Relaxed crystal structures

Ca2Ir2Zn (Immm), relaxed in r2SCAN:
{"group": "Immm", "cell": {"a": 4.29, "b": 5.337, "c": 8.919}, "sites": [["Ca", "4i", 0, 0, 0.3028], ["Ir", "4g", 0, 0.265, 0], ["Zn", "2b", 0, 0.5, 0.5]]}

Ca2Ir2Zn (Immm), relaxed in PBEsol:
{"group": "Immm", "cell": {"a": 4.28, "b": 5.278, "c": 8.849}, "sites": [["Ca", "4i", 0, 0, 0.3028], ["Ir", "4g", 0, 0.264, 0], ["Zn", "2b", 0, 0.5, 0.5]]}

La6Ir3Ga (P21/m), relaxed in r2SCAN:
{"group": "P2_1/m", "cell": {"a": 12.019, "b": 4.241, "c": 12.396, "beta": 108.4}, "sites": [["La", "2e", 0.0376, 0.25, 0.3946], ["La", "2e", 0.1039, 0.25, 0.9421], ["La", "2e", 0.3692, 0.25, 0.5359], ["La", "2e", 0.5773, 0.25, 0.9112], ["La", "2e", 0.7103, 0.25, 0.2397], ["La", "2e", 0.7805, 0.25, 0.7394], ["Ir", "2e", 0.0524, 0.25, 0.1649], ["Ir", "2e", 0.341, 0.25, 0.9168], ["Ir", "2e", 0.8104, 0.25, 0.503], ["Ga", "2e", 0.4518, 0.25, 0.3014]]}

La6Ir3Ga (Amm2), relaxed in r2SCAN:
{"group": "Amm2", "cell": {"a": 4.145, "b": 11.368, "c": 11.308}, "sites": [["La", "4d", 0, 0.2552, 0.25], ["La", "4e", 0.5, 0.1711, -0.008], ["La", "2b", 0.5, 0, 0.3555], ["La", "2b", 0.5, 0, 0.6677], ["Ir", "4d", 0, 0.3664, 0.0027], ["Ir", "2a", 0, 0, 0.8864], ["Ga", "2a", 0, 0, 0.1259]]}
